Relaxed structures from a DFT study of Mn substituting for Al at the coincidence interface of RuAl(110) with Ti-terminated TiN(111)

They can include metastable forms and reference structures, such as a clean host or a free molecule. Learned potentials proposed many of the starting structures, and made any amorphous part.

A periodic cell (Al77MnN63Ru78Ti84, net moment 2.4 μB), relaxed in r2SCAN with the first 68 atoms held:
303
Lattice="-2.9827 8.4365 0 -17.8964 -4.2182 0 0.049 0.2962 22.4024" pbc="T T T"
N -12.57 -0.913 18.349
N -15.535 -0.338 18.343
N -14.607 4.693 18.337
N -14.542 -3.151 18.364
N -17.485 -2.55 18.403
N -9.612 -1.518 18.416
N -18.515 0.248 18.357
N -7.617 0.705 18.439
N -10.617 1.309 18.4
N -13.598 1.882 18.378
N -16.556 2.457 18.387
N -19.497 3.048 18.406
N -8.658 3.514 18.415
N -11.647 4.104 18.364
N -3.623 5.074 18.389
N -6.622 5.694 18.447
N -4.571 7.875 18.431
N -4.587 0.071 18.464
N -2.596 2.283 18.455
N -5.631 2.909 18.454
N -9.627 6.313 18.472
Ti -12.896 -2.577 19.523
Ti -15.791 -1.997 19.533
Ti -11.995 2.434 19.497
Ti -0.883 2.808 19.515
Ti -14.958 3.036 19.514
Ti -12.997 5.222 19.54
Ti -4.922 6.165 19.546
Ti -7.98 -0.923 19.558
Ti -10.929 -0.317 19.562
Ti -13.887 0.222 19.587
Ti -2.849 0.608 19.623
Ti -16.855 0.752 19.596
Ti -5.904 1.201 19.615
Ti -8.972 1.828 19.593
Ti -3.946 3.429 19.582
Ti -17.883 3.623 19.553
Ti -7.011 4.033 19.61
Ti -10.038 4.619 19.611
Ti -1.94 5.539 19.564
Ti -7.95 6.827 19.589
Ti -2.895 8.449 19.572
Ru -15.34 4.634 21.64
Ru -18.453 4.808 21.649
Ru -12.335 0.42 21.672
Ru -9.36 0.365 21.673
Ru -15.378 0.53 21.69
Ru -18.414 0.641 21.697
Ru -0.652 0.641 21.748
Ru -12.19 4.625 21.726
Ru -3.452 4.836 21.716
Ru -6.486 0.363 21.788
Ru -9.165 4.659 21.817
Ru -6.302 4.822 21.774
Al -10.859 -1.746 21.929
Al -13.932 -1.593 21.899
Al -17.003 -1.483 21.92
Ru -3.638 0.549 21.852
Al -13.752 2.548 21.922
Al -10.732 2.527 21.921
Al -16.845 2.63 21.941
Al -7.798 2.546 21.99
Al -4.996 2.647 22.024
Al -2.088 2.718 21.974
Al -19.919 2.755 21.967
Al -10.791 6.669 22.092
Al -4.99 6.977 22.1
Al -7.888 6.814 22.215
Al -16.955 -3.951 1.534
Ru -15.447 -1.878 1.534
Ru -12.424 -1.935 1.528
Al -16.935 0.247 1.506
Al -13.909 0.188 1.495
Al -10.907 0.156 1.511
Ru -15.398 2.309 1.538
Al -16.918 4.436 1.49
Al -13.889 4.381 1.509
Al -2.032 4.484 1.542
Ru -9.429 -1.964 1.603
Ru -18.444 -1.841 1.586
Al -7.957 0.174 1.602
Al -2.046 0.27 1.624
Ru -12.385 2.272 1.552
Ru -9.412 2.279 1.595
Ru -6.463 2.312 1.645
Ru -18.428 2.362 1.555
Ru -3.511 2.356 1.633
Al -10.885 4.365 1.599
Al -4.968 4.453 1.622
Ru -3.509 6.6 1.639
Al -5.017 0.22 1.677
Al -7.902 4.406 1.663
Ru -9.441 6.494 1.735
Ru -6.46 6.567 1.74
Al -13.922 -1.903 3.645
Ru -18.421 0.223 3.643
Ru -15.425 0.215 3.611
Ru -12.418 0.199 3.62
Al -16.927 2.323 3.644
Ru -18.405 4.441 3.632
Ru -15.416 4.412 3.625
Al -16.919 -1.889 3.678
Al -10.938 -1.916 3.684
Ru -9.441 0.191 3.675
Ru -6.476 0.205 3.747
Ru -0.51 0.232 3.693
Al -19.893 2.338 3.721
Al -13.917 2.306 3.651
Al -10.914 2.304 3.69
Al -2.01 2.331 3.741
Ru -12.427 4.399 3.67
Ru -9.44 4.415 3.732
Ru -3.488 4.447 3.709
Ru -3.494 0.224 3.753
Al -7.954 2.313 3.761
Al -4.98 2.327 3.779
Ru -6.456 4.433 3.753
Al -10.956 6.522 3.78
Al -7.957 6.539 3.837
Al -4.964 6.552 3.81
Al -16.924 0.199 5.7
Al -13.929 0.213 5.677
Al -10.93 0.224 5.73
Al -16.911 4.426 5.73
Ru -18.394 -1.92 5.819
Ru -15.412 -1.906 5.763
Ru -12.427 -1.894 5.774
Ru -9.459 -1.885 5.842
Al -7.966 0.227 5.83
Al -1.983 0.202 5.834
Ru -18.39 2.303 5.8
Ru -15.425 2.319 5.767
Ru -12.455 2.337 5.786
Ru -9.463 2.342 5.842
Al -19.874 4.417 5.773
Al -13.932 4.436 5.753
Al -10.958 4.443 5.806
Al -1.99 4.414 5.791
Al -4.979 0.216 5.868
Ru -6.473 2.331 5.892
Ru -3.481 2.31 5.88
Al -7.972 4.44 5.855
Al -4.968 4.426 5.853
Ru -6.464 6.54 5.907
Ru -3.465 6.524 5.867
Ru -9.466 6.554 5.897
Al -13.894 -1.898 7.835
Ru -15.427 0.188 7.766
Ru -12.445 0.254 7.77
Mn -13.982 2.335 7.844
Al -16.865 -1.969 7.893
Al -10.939 -1.875 7.913
Ru -18.371 0.145 7.874
Ru -0.459 0.149 7.926
Ru -9.478 0.272 7.907
Al -16.915 2.294 7.893
Al -11.005 2.38 7.912
Ru -18.367 4.394 7.88
Ru -15.422 4.427 7.859
Ru -12.476 4.458 7.909
Ru -3.456 0.191 7.98
Ru -6.478 0.25 7.986
Al -19.85 2.263 7.967
Al -4.968 2.315 8.024
Al -1.948 2.262 7.979
Al -7.999 2.368 8.005
Ru -6.49 4.441 7.97
Ru -3.457 4.386 7.952
Ru -9.507 4.477 7.957
Al -4.95 6.501 8.006
Al -10.972 6.6 8.003
Al -7.979 6.562 8.021
Al -13.948 0.24 9.693
Al -16.844 0.065 9.818
Al -11.045 0.369 9.816
Al -19.746 4.324 9.939
Al -1.914 4.291 9.947
Al -16.838 4.399 9.891
Al -14.037 4.485 9.919
Al -1.851 0.09 9.997
Al -4.921 0.203 10.018
Al -7.996 0.356 9.982
Al -4.993 4.416 9.971
Al -11.104 4.517 9.992
Al -8.087 4.495 9.99
Ru -15.215 -1.939 10.06
Ru -12.369 -1.76 10.117
Ru -15.529 2.227 10.133
Ru -12.655 2.381 10.1
Ru -18.203 -2.035 10.169
Ru -9.491 -1.757 10.239
Ru -18.376 2.206 10.198
Ru -9.65 2.415 10.188
Ru -3.419 6.402 10.217
Ru -6.46 6.514 10.224
Ru -9.502 6.625 10.243
Ru -3.384 2.241 10.265
Ru -6.499 2.412 10.273
Ti -12.953 -2.581 12.296
Ti -16.005 -1.989 12.292
Ti -13.89 0.234 12.321
Ti -11.798 2.438 12.314
Ti -1.044 2.825 12.344
Ti -14.827 3.025 12.306
Ti -17.894 3.628 12.334
Ti -12.866 5.229 12.317
Ti -2.001 5.735 12.349
Ti -4.982 6.303 12.318
Ti -7.95 6.833 12.328
Ti -7.925 -1.064 12.351
Ti -10.874 -0.453 12.354
Ti -3.063 0.615 12.381
Ti -16.916 0.892 12.37
Ti -5.956 1.197 12.392
Ti -8.838 1.834 12.374
Ti -3.953 3.431 12.361
Ti -6.878 4.02 12.4
Ti -9.842 4.622 12.417
Ti -3.059 8.466 12.399
N -14.268 -1.449 13.448
N -12.212 0.742 13.442
N -11.238 -2.084 13.472
N -17.266 -0.818 13.484
N -9.242 0.137 13.497
N -1.37 1.169 13.512
N -15.215 1.363 13.468
N -18.215 1.981 13.526
N -13.18 3.542 13.498
N -2.34 4.008 13.508
N -16.208 4.149 13.458
N -5.281 4.598 13.526
N -19.243 4.774 13.46
N -8.238 5.173 13.536
N -11.22 5.747 13.513
N -6.284 -0.469 13.564
N -4.311 1.769 13.55
N -7.229 2.363 13.577
N -10.188 2.953 13.551
N -3.323 6.808 13.557
N -6.302 7.392 13.572
Ti -14.587 -3.134 14.642
Ti -17.563 -2.521 14.687
Ti -9.574 -1.545 14.698
Ti -12.573 -0.931 14.673
Ti -15.573 -0.32 14.667
Ti -18.568 0.302 14.702
Ti -7.613 0.676 14.742
Ti -10.567 1.275 14.691
Ti -13.543 1.862 14.655
Ti -2.643 2.297 14.722
Ti -16.534 2.492 14.677
Ti -19.525 3.116 14.707
Ti -11.566 4.094 14.724
Ti -14.568 4.7 14.671
Ti -3.64 5.134 14.716
Ti -6.615 5.71 14.725
Ti -9.576 6.297 14.732
Ti -4.632 7.931 14.748
Ti -4.641 0.084 14.77
Ti -5.606 2.893 14.759
Ti -8.572 3.498 14.765
N -12.906 -2.605 15.907
N -15.883 -2.003 15.921
N -10.921 -0.391 15.933
N -13.902 0.207 15.909
N -16.88 0.807 15.927
N -11.912 2.414 15.934
N -14.894 3.014 15.914
N -17.874 3.626 15.931
N -12.909 5.236 15.935
N -7.934 -0.99 15.979
N -2.971 0.623 15.993
N -5.948 1.225 16.007
N -8.928 1.82 15.978
N -0.977 2.823 15.955
N -3.963 3.431 15.983
N -6.943 4.042 15.999
N -9.926 4.642 15.98
N -1.971 5.637 15.957
N -4.957 6.249 15.988
N -7.935 6.849 16.005
N -2.964 8.452 15.96
Ti -14.213 -1.466 17.144
Ti -13.266 3.557 17.149
Ti -11.241 -2.058 17.17
Ti -17.206 -0.875 17.168
Ti -6.282 -0.45 17.241
Ti -9.281 0.164 17.213
Ti -12.26 0.76 17.183
Ti -1.291 1.14 17.228
Ti -15.222 1.345 17.189
Ti -18.197 1.922 17.198
Ti -7.27 2.356 17.24
Ti -10.272 2.962 17.19
Ti -2.313 3.941 17.208
Ti -16.231 4.163 17.155
Ti -5.304 4.565 17.237
Ti -19.194 4.759 17.193
Ti -11.268 5.781 17.224
Ti -3.269 6.755 17.213
Ti -6.265 7.378 17.246
Ti -4.268 1.754 17.271
Ti -8.296 5.193 17.258

A slab (Al77MnN63Ru78Ti84, net moment 12.3 μB), relaxed in r2SCAN with the first 68 atoms held:
303
Lattice="-2.9827 8.4365 0 -17.8964 -4.2182 0 0 0 33.09" pbc="T T F"
N -14.542 -3.151 12.512
N -12.57 -0.913 12.497
N -15.535 -0.338 12.491
N -18.515 0.248 12.505
N -10.617 1.309 12.548
N -13.598 1.882 12.526
N -16.556 2.457 12.535
N -11.647 4.104 12.512
N -14.607 4.693 12.485
N -3.623 5.074 12.537
N -17.485 -2.55 12.551
N -9.612 -1.518 12.564
N -4.587 0.071 12.612
N -7.617 0.705 12.587
N -2.596 2.283 12.603
N -5.631 2.909 12.602
N -19.497 3.048 12.554
N -8.658 3.514 12.564
N -6.622 5.694 12.595
N -9.627 6.313 12.62
N -4.571 7.875 12.579
Ti -11.995 2.434 13.645
Ti -12.896 -2.577 13.671
Ti -15.791 -1.997 13.681
Ti -18.78 -1.41 13.663
Ti -7.98 -0.923 13.706
Ti -10.929 -0.317 13.71
Ti -13.887 0.222 13.735
Ti -16.855 0.752 13.744
Ti -19.837 1.321 13.712
Ti -8.972 1.828 13.741
Ti -14.958 3.036 13.662
Ti -3.946 3.429 13.73
Ti -17.883 3.623 13.701
Ti -20.792 4.231 13.72
Ti -12.997 5.222 13.688
Ti -4.922 6.165 13.694
Ti -7.95 6.827 13.738
Ti -2.849 0.608 13.771
Ti -5.904 1.201 13.764
Ti -7.011 4.033 13.758
Ti -10.038 4.619 13.76
Ru -15.47 -3.628 15.797
Ru -12.335 0.42 15.821
Ru -9.36 0.365 15.821
Ru -15.378 0.53 15.838
Ru -18.414 0.641 15.845
Ru -15.34 4.634 15.788
Ru -6.486 0.363 15.936
Ru -0.652 0.641 15.897
Ru -12.19 4.625 15.875
Ru -6.302 4.822 15.922
Ru -3.452 4.836 15.864
Al -13.932 -1.593 16.047
Ru -3.638 0.549 16
Ru -9.165 4.659 15.965
Al -10.859 -1.746 16.077
Al -17.003 -1.483 16.068
Al -13.752 2.548 16.07
Al -10.732 2.527 16.069
Al -7.798 2.546 16.138
Al -16.845 2.63 16.089
Al -2.088 2.718 16.123
Al -19.919 2.755 16.115
Al -7.808 -1.767 16.24
Al -4.996 2.647 16.172
Al -4.99 6.977 16.248
Al -7.888 6.814 16.363
Ti -17.89 -4.203 6.531
Ti -12.9 -2.586 6.501
Ti -15.892 -1.992 6.508
Ti -18.881 -1.392 6.531
Ti -7.922 -0.965 6.541
Ti -10.908 -0.364 6.516
Ti -13.898 0.227 6.502
Ti -16.889 0.818 6.509
Ti -19.877 1.419 6.529
Ti -8.92 1.845 6.539
Ti -11.9 2.445 6.517
Ti -14.89 3.041 6.504
Ti -17.882 3.633 6.511
Ti -9.914 4.658 6.541
Ti -12.896 5.257 6.517
Ti -2.974 0.623 6.551
Ti -5.944 1.236 6.555
Ti -3.969 3.436 6.551
Ti -6.941 4.048 6.556
Ti -4.96 6.248 6.55
Ti -7.932 6.863 6.556
N -16.224 -3.674 7.629
N -11.242 -2.048 7.624
N -14.229 -1.455 7.616
N -17.218 -0.861 7.631
N -9.253 0.165 7.649
N -12.239 0.762 7.623
N -15.228 1.355 7.615
N -18.214 1.951 7.63
N -10.25 2.979 7.648
N -13.235 3.574 7.622
N -16.222 4.166 7.616
N -11.244 5.792 7.648
N -6.276 -0.438 7.675
N -1.311 1.149 7.657
N -4.291 1.76 7.677
N -7.271 2.373 7.672
N -2.308 3.96 7.653
N -5.289 4.572 7.675
N -8.266 5.185 7.672
N -3.3 6.775 7.656
N -6.281 7.387 7.677
Ti -14.565 -3.139 8.823
Ti -17.542 -2.546 8.846
Ti -9.59 -1.515 8.845
Ti -12.573 -0.921 8.824
Ti -15.559 -0.326 8.828
Ti -18.543 0.272 8.846
Ti -10.586 1.295 8.848
Ti -13.571 1.888 8.825
Ti -16.553 2.481 8.828
Ti -19.532 3.083 8.848
Ti -14.569 4.705 8.827
Ti -4.623 0.087 8.899
Ti -7.605 0.695 8.877
Ti -2.628 2.278 8.875
Ti -5.613 2.891 8.89
Ti -8.599 3.507 8.881
Ti -11.586 4.111 8.851
Ti -3.628 5.094 8.871
Ti -6.613 5.707 8.886
Ti -9.594 6.317 8.874
Ti -4.621 7.908 8.875
N -12.906 -2.599 10.072
N -15.878 -2.01 10.081
N -18.864 -1.41 10.103
N -7.937 -0.978 10.125
N -10.921 -0.377 10.089
N -13.901 0.212 10.072
N -2.961 0.61 10.137
N -16.877 0.803 10.078
N -5.95 1.226 10.148
N -19.859 1.403 10.101
N -8.936 1.835 10.119
N -11.922 2.431 10.083
N -14.906 3.019 10.069
N -3.962 3.416 10.127
N -17.876 3.614 10.081
N -6.954 4.036 10.138
N -20.851 4.217 10.106
N -9.935 4.65 10.119
N -12.913 5.249 10.086
N -4.95 6.236 10.129
N -7.938 6.85 10.146
Ti -16.206 -3.686 11.35
Ti -11.242 -2.051 11.326
Ti -14.215 -1.462 11.313
Ti -17.205 -0.879 11.325
Ti -12.261 0.762 11.333
Ti -15.223 1.345 11.343
Ti -10.28 2.971 11.347
Ti -13.266 3.564 11.31
Ti -16.226 4.158 11.315
Ti -6.28 -0.448 11.389
Ti -9.279 0.169 11.362
Ti -1.287 1.131 11.378
Ti -4.27 1.754 11.418
Ti -18.197 1.917 11.35
Ti -7.277 2.361 11.392
Ti -2.309 3.938 11.36
Ti -5.303 4.562 11.386
Ti -8.296 5.195 11.407
Ti -11.267 5.785 11.373
Ti -3.272 6.752 11.365
Ti -6.266 7.378 11.399
Al -16.867 4.733 18.046
Al -16.899 -3.651 18.086
Ru -15.395 -1.577 18.088
Ru -12.377 -1.64 18.081
Ru -18.389 -1.537 18.134
Al -10.866 0.45 18.072
Al -16.878 0.545 18.073
Al -13.86 0.483 18.06
Ru -15.347 2.603 18.097
Ru -12.34 2.563 18.104
Ru -9.369 2.568 18.143
Ru -18.371 2.663 18.113
Al -13.844 4.674 18.063
Al -1.973 4.785 18.1
Ru -9.386 -1.67 18.152
Al -7.918 0.464 18.158
Al -4.969 0.512 18.224
Al -1.992 0.567 18.171
Ru -6.416 2.605 18.184
Ru -3.458 2.654 18.171
Al -10.842 4.658 18.154
Al -7.855 4.699 18.213
Al -4.912 4.751 18.169
Ru -3.455 6.901 18.183
Ru -9.395 6.784 18.279
Ru -6.41 6.86 18.28
Al -16.865 -1.581 20.23
Al -13.878 -1.605 20.205
Al -10.896 -1.626 20.237
Ru -18.356 0.532 20.219
Ru -15.366 0.51 20.199
Ru -12.378 0.486 20.203
Ru -9.41 0.484 20.244
Ru -0.455 0.541 20.243
Al -16.856 2.625 20.217
Al -13.863 2.6 20.218
Al -10.888 2.591 20.242
Ru -18.352 4.744 20.199
Ru -15.366 4.714 20.19
Ru -12.384 4.694 20.23
Al -7.929 -1.628 20.319
Ru -6.433 0.497 20.293
Ru -3.442 0.524 20.294
Al -19.838 2.643 20.262
Al -7.911 2.598 20.286
Al -4.923 2.622 20.29
Al -1.954 2.639 20.272
Ru -9.394 4.694 20.285
Ru -6.403 4.719 20.295
Ru -3.43 4.748 20.259
Al -4.913 6.852 20.334
Al -7.908 6.829 20.363
Al -16.851 -3.7 22.335
Ru -15.363 -1.597 22.336
Ru -12.39 -1.609 22.338
Al -16.856 0.512 22.32
Al -13.872 0.504 22.315
Al -10.898 0.498 22.343
Ru -15.366 2.613 22.335
Ru -12.38 2.606 22.35
Al -16.857 4.726 22.312
Al -13.882 4.714 22.325
Ru -18.346 -1.59 22.362
Ru -9.42 -1.612 22.383
Al -7.926 0.497 22.379
Al -4.934 0.503 22.392
Al -1.936 0.517 22.372
Ru -18.343 2.624 22.353
Ru -9.393 2.609 22.39
Ru -6.431 2.611 22.411
Ru -3.441 2.621 22.395
Al -10.9 4.714 22.361
Al -7.907 4.72 22.391
Al -4.918 4.73 22.386
Al -1.939 4.734 22.354
Ru -9.411 6.826 22.427
Ru -6.408 6.834 22.428
Ru -3.421 6.845 22.393
Al -13.875 -1.604 24.442
Ru -18.342 0.51 24.442
Ru -15.363 0.507 24.424
Ru -12.387 0.502 24.434
Al -16.855 2.613 24.447
Al -13.88 2.611 24.445
Ru -18.343 4.729 24.432
Ru -15.374 4.715 24.428
Ru -12.392 4.717 24.445
Al -16.848 -1.596 24.45
Al -10.919 -1.619 24.464
Al -7.938 -1.597 24.489
Ru -9.408 0.512 24.472
Ru -6.435 0.51 24.488
Ru -3.434 0.51 24.476
Ru -0.439 0.52 24.458
Al -19.829 2.62 24.476
Al -10.904 2.613 24.471
Mn -7.916 2.612 24.514
Al -4.923 2.613 24.502
Al -1.935 2.62 24.479
Ru -9.4 4.712 24.48
Ru -6.421 4.713 24.492
Ru -3.431 4.728 24.469
Al -7.899 6.822 24.507
Al -4.902 6.849 24.505
Al -16.84 -3.716 26.536
Ru -15.361 -1.603 26.544
Al -16.846 0.506 26.524
Al -13.883 0.507 26.519
Al -10.925 0.508 26.544
Ru -15.368 2.618 26.543
Al -16.858 4.724 26.524
Al -13.889 4.731 26.528
Al -10.922 4.727 26.544
Al -1.925 4.723 26.543
Ru -18.331 -1.603 26.56
Ru -12.401 -1.605 26.553
Ru -9.42 -1.59 26.562
Al -7.924 0.52 26.571
Al -4.916 0.503 26.559
Al -1.929 0.498 26.553
Ru -18.334 2.615 26.556
Ru -12.407 2.616 26.551
Ru -9.423 2.614 26.567
Ru -6.416 2.615 26.581
Ru -3.415 2.613 26.579
Al -7.919 4.711 26.575
Al -4.904 4.722 26.567
Ru -9.414 6.833 26.564
Ru -6.415 6.819 26.584
Ru -3.413 6.834 26.583

A slab (Al77MnN63Ru78Ti84, net moment 12.4 μB), relaxed in r2SCAN with the first 68 atoms held:
303
Lattice="-2.9827 8.4365 0 -17.8964 -4.2182 0 0 0 33.09" pbc="T T F"
N -14.542 -3.151 12.512
N -12.57 -0.913 12.497
N -15.535 -0.338 12.491
N -18.515 0.248 12.505
N -10.617 1.309 12.548
N -13.598 1.882 12.526
N -16.556 2.457 12.535
N -11.647 4.104 12.512
N -14.607 4.693 12.485
N -3.623 5.074 12.537
N -17.485 -2.55 12.551
N -9.612 -1.518 12.564
N -4.587 0.071 12.612
N -7.617 0.705 12.587
N -2.596 2.283 12.603
N -5.631 2.909 12.602
N -19.497 3.048 12.554
N -8.658 3.514 12.564
N -6.622 5.694 12.595
N -9.627 6.313 12.62
N -4.571 7.875 12.579
Ti -11.995 2.434 13.645
Ti -12.896 -2.577 13.671
Ti -15.791 -1.997 13.681
Ti -18.78 -1.41 13.663
Ti -7.98 -0.923 13.706
Ti -10.929 -0.317 13.71
Ti -13.887 0.222 13.735
Ti -16.855 0.752 13.744
Ti -19.837 1.321 13.712
Ti -8.972 1.828 13.741
Ti -14.958 3.036 13.662
Ti -3.946 3.429 13.73
Ti -17.883 3.623 13.701
Ti -20.792 4.231 13.72
Ti -12.997 5.222 13.688
Ti -4.922 6.165 13.694
Ti -7.95 6.827 13.738
Ti -2.849 0.608 13.771
Ti -5.904 1.201 13.764
Ti -7.011 4.033 13.758
Ti -10.038 4.619 13.76
Ru -15.47 -3.628 15.797
Ru -12.335 0.42 15.821
Ru -9.36 0.365 15.821
Ru -15.378 0.53 15.838
Ru -18.414 0.641 15.845
Ru -15.34 4.634 15.788
Ru -6.486 0.363 15.936
Ru -0.652 0.641 15.897
Ru -12.19 4.625 15.875
Ru -6.302 4.822 15.922
Ru -3.452 4.836 15.864
Al -13.932 -1.593 16.047
Ru -3.638 0.549 16
Ru -9.165 4.659 15.965
Al -10.859 -1.746 16.077
Al -17.003 -1.483 16.068
Al -13.752 2.548 16.07
Al -10.732 2.527 16.069
Al -7.798 2.546 16.138
Al -16.845 2.63 16.089
Al -2.088 2.718 16.123
Al -19.919 2.755 16.115
Al -7.808 -1.767 16.24
Al -4.996 2.647 16.172
Al -4.99 6.977 16.248
Al -7.888 6.814 16.363
Ti -17.89 -4.203 6.53
Ti -12.9 -2.586 6.501
Ti -15.892 -1.992 6.508
Ti -18.881 -1.392 6.531
Ti -7.923 -0.965 6.541
Ti -10.908 -0.364 6.515
Ti -13.898 0.226 6.502
Ti -16.889 0.818 6.508
Ti -19.877 1.419 6.528
Ti -8.919 1.845 6.538
Ti -11.9 2.445 6.516
Ti -14.89 3.041 6.504
Ti -17.882 3.633 6.511
Ti -9.914 4.658 6.541
Ti -12.896 5.257 6.517
Ti -4.961 6.248 6.55
Ti -2.974 0.623 6.551
Ti -5.945 1.236 6.555
Ti -3.969 3.437 6.551
Ti -6.941 4.049 6.556
Ti -7.932 6.863 6.556
N -16.224 -3.674 7.629
N -11.242 -2.048 7.623
N -14.23 -1.455 7.616
N -17.218 -0.861 7.63
N -9.254 0.165 7.648
N -12.239 0.762 7.623
N -15.228 1.354 7.615
N -18.214 1.952 7.63
N -10.25 2.979 7.647
N -13.235 3.574 7.622
N -16.222 4.166 7.616
N -11.243 5.792 7.648
N -6.276 -0.438 7.674
N -1.311 1.149 7.656
N -4.291 1.76 7.676
N -7.271 2.373 7.672
N -2.307 3.96 7.653
N -5.289 4.572 7.675
N -8.266 5.185 7.672
N -3.3 6.775 7.656
N -6.281 7.387 7.677
Ti -14.565 -3.139 8.823
Ti -17.542 -2.546 8.846
Ti -9.59 -1.515 8.845
Ti -12.573 -0.921 8.824
Ti -15.559 -0.326 8.828
Ti -18.543 0.272 8.846
Ti -10.586 1.294 8.848
Ti -13.571 1.888 8.825
Ti -16.552 2.481 8.828
Ti -19.532 3.083 8.848
Ti -14.569 4.705 8.827
Ti -4.623 0.086 8.899
Ti -7.605 0.695 8.877
Ti -2.628 2.278 8.875
Ti -5.613 2.891 8.889
Ti -8.599 3.507 8.881
Ti -11.586 4.111 8.85
Ti -3.628 5.094 8.871
Ti -6.613 5.707 8.886
Ti -9.594 6.317 8.874
Ti -4.621 7.908 8.875
N -12.906 -2.599 10.072
N -15.878 -2.01 10.081
N -18.864 -1.41 10.103
N -7.937 -0.978 10.125
N -10.921 -0.377 10.089
N -13.901 0.212 10.071
N -2.961 0.61 10.137
N -16.877 0.803 10.078
N -5.95 1.226 10.148
N -19.859 1.403 10.101
N -8.936 1.835 10.119
N -11.922 2.431 10.083
N -14.906 3.019 10.069
N -3.962 3.416 10.127
N -17.876 3.614 10.081
N -6.954 4.036 10.137
N -20.852 4.217 10.106
N -9.935 4.65 10.119
N -12.913 5.249 10.086
N -4.951 6.236 10.129
N -7.938 6.85 10.146
Ti -16.206 -3.687 11.35
Ti -11.242 -2.051 11.326
Ti -14.215 -1.462 11.312
Ti -17.205 -0.879 11.325
Ti -12.261 0.762 11.334
Ti -15.223 1.345 11.343
Ti -10.279 2.971 11.347
Ti -13.266 3.564 11.31
Ti -16.227 4.158 11.315
Ti -6.28 -0.448 11.389
Ti -9.279 0.17 11.362
Ti -1.287 1.131 11.378
Ti -4.27 1.754 11.418
Ti -18.197 1.917 11.35
Ti -7.277 2.36 11.392
Ti -2.309 3.938 11.36
Ti -5.303 4.562 11.386
Ti -8.296 5.195 11.407
Ti -11.267 5.785 11.373
Ti -3.272 6.752 11.365
Ti -6.266 7.378 11.399
Al -16.869 4.732 18.05
Al -16.899 -3.652 18.09
Ru -15.395 -1.579 18.087
Ru -12.377 -1.642 18.081
Ru -18.388 -1.538 18.133
Al -10.865 0.448 18.07
Al -16.879 0.545 18.074
Al -13.861 0.482 18.06
Ru -15.347 2.603 18.096
Ru -12.338 2.56 18.107
Ru -9.369 2.566 18.145
Ru -18.372 2.662 18.112
Al -13.842 4.672 18.06
Al -1.972 4.783 18.101
Ru -9.386 -1.673 18.152
Al -7.917 0.463 18.154
Al -4.971 0.512 18.221
Al -1.989 0.568 18.174
Ru -6.416 2.604 18.186
Ru -3.46 2.654 18.173
Al -10.842 4.655 18.151
Al -7.855 4.698 18.209
Al -4.912 4.751 18.168
Ru -3.454 6.901 18.182
Ru -9.396 6.782 18.277
Ru -6.41 6.863 18.279
Al -16.865 -1.581 20.231
Al -13.877 -1.608 20.203
Al -10.895 -1.628 20.235
Ru -18.356 0.531 20.219
Ru -15.364 0.508 20.198
Ru -12.376 0.483 20.201
Ru -9.408 0.478 20.241
Al -16.856 2.623 20.215
Al -13.863 2.596 20.216
Ru -18.354 4.742 20.207
Ru -15.362 4.713 20.19
Ru -12.384 4.69 20.23
Al -7.931 -1.63 20.317
Ru -6.434 0.492 20.291
Ru -3.444 0.525 20.291
Ru -0.452 0.54 20.252
Al -19.837 2.641 20.266
Al -10.883 2.589 20.252
Al -7.91 2.597 20.29
Al -4.93 2.622 20.297
Al -1.953 2.64 20.27
Ru -9.394 4.697 20.281
Ru -6.405 4.724 20.29
Ru -3.431 4.749 20.258
Al -4.911 6.854 20.332
Al -7.91 6.828 20.358
Ru -15.361 -1.607 22.337
Ru -12.383 -1.61 22.335
Al -16.857 0.508 22.317
Al -13.874 0.498 22.314
Al -10.898 0.496 22.34
Ru -15.363 2.609 22.332
Al -16.847 4.725 22.312
Al -13.884 4.71 22.331
Al -16.851 -3.701 22.357
Ru -18.35 -1.6 22.365
Ru -9.418 -1.618 22.384
Al -7.924 0.494 22.378
Al -4.929 0.505 22.395
Al -1.945 0.515 22.372
Ru -18.338 2.631 22.356
Ru -12.386 2.602 22.351
Ru -9.404 2.605 22.383
Ru -6.419 2.611 22.405
Ru -3.437 2.622 22.392
Al -10.903 4.71 22.362
Al -7.908 4.718 22.387
Al -4.916 4.732 22.383
Al -1.935 4.736 22.351
Ru -9.411 6.823 22.42
Ru -6.417 6.835 22.418
Ru -3.425 6.853 22.397
Al -16.851 -1.598 24.435
Al -13.862 -1.599 24.42
Ru -18.339 0.507 24.446
Ru -15.363 0.501 24.426
Ru -12.39 0.507 24.434
Al -16.84 2.611 24.435
Al -13.884 2.616 24.449
Ru -15.38 4.722 24.438
Ru -12.398 4.717 24.449
Al -10.911 -1.609 24.47
Al -7.924 -1.61 24.501
Ru -9.415 0.499 24.462
Ru -6.421 0.5 24.481
Ru -3.421 0.506 24.488
Ru -0.436 0.509 24.513
Al -19.823 2.614 24.46
Al -10.902 2.613 24.469
Al -7.917 2.606 24.495
Al -4.919 2.608 24.504
Al -1.947 2.62 24.466
Ru -18.348 4.729 24.487
Ru -9.407 4.716 24.472
Ru -6.417 4.713 24.482
Ru -3.427 4.73 24.472
Al -7.906 6.83 24.516
Al -4.932 6.828 24.485
Ru -18.338 -1.598 26.533
Ru -15.342 -1.6 26.515
Al -16.836 0.489 26.525
Al -13.873 0.538 26.521
Al -10.917 0.503 26.539
Ru -18.328 2.604 26.532
Ru -15.383 2.616 26.548
Al -13.897 4.728 26.535
Al -10.908 4.732 26.545
Al -1.934 4.733 26.545
Ru -3.432 6.824 26.549
Mn -16.839 -3.716 26.577
Ru -12.425 -1.602 26.552
Ru -9.428 -1.606 26.574
Al -7.927 0.496 26.555
Al -4.919 0.498 26.568
Al -1.926 0.503 26.593
Ru -12.394 2.624 26.555
Ru -9.418 2.612 26.574
Ru -6.425 2.6 26.589
Ru -3.405 2.609 26.586
Al -16.858 4.714 26.563
Al -7.912 4.722 26.561
Al -4.925 4.689 26.562
Ru -9.406 6.83 26.591
Ru -6.39 6.825 26.596
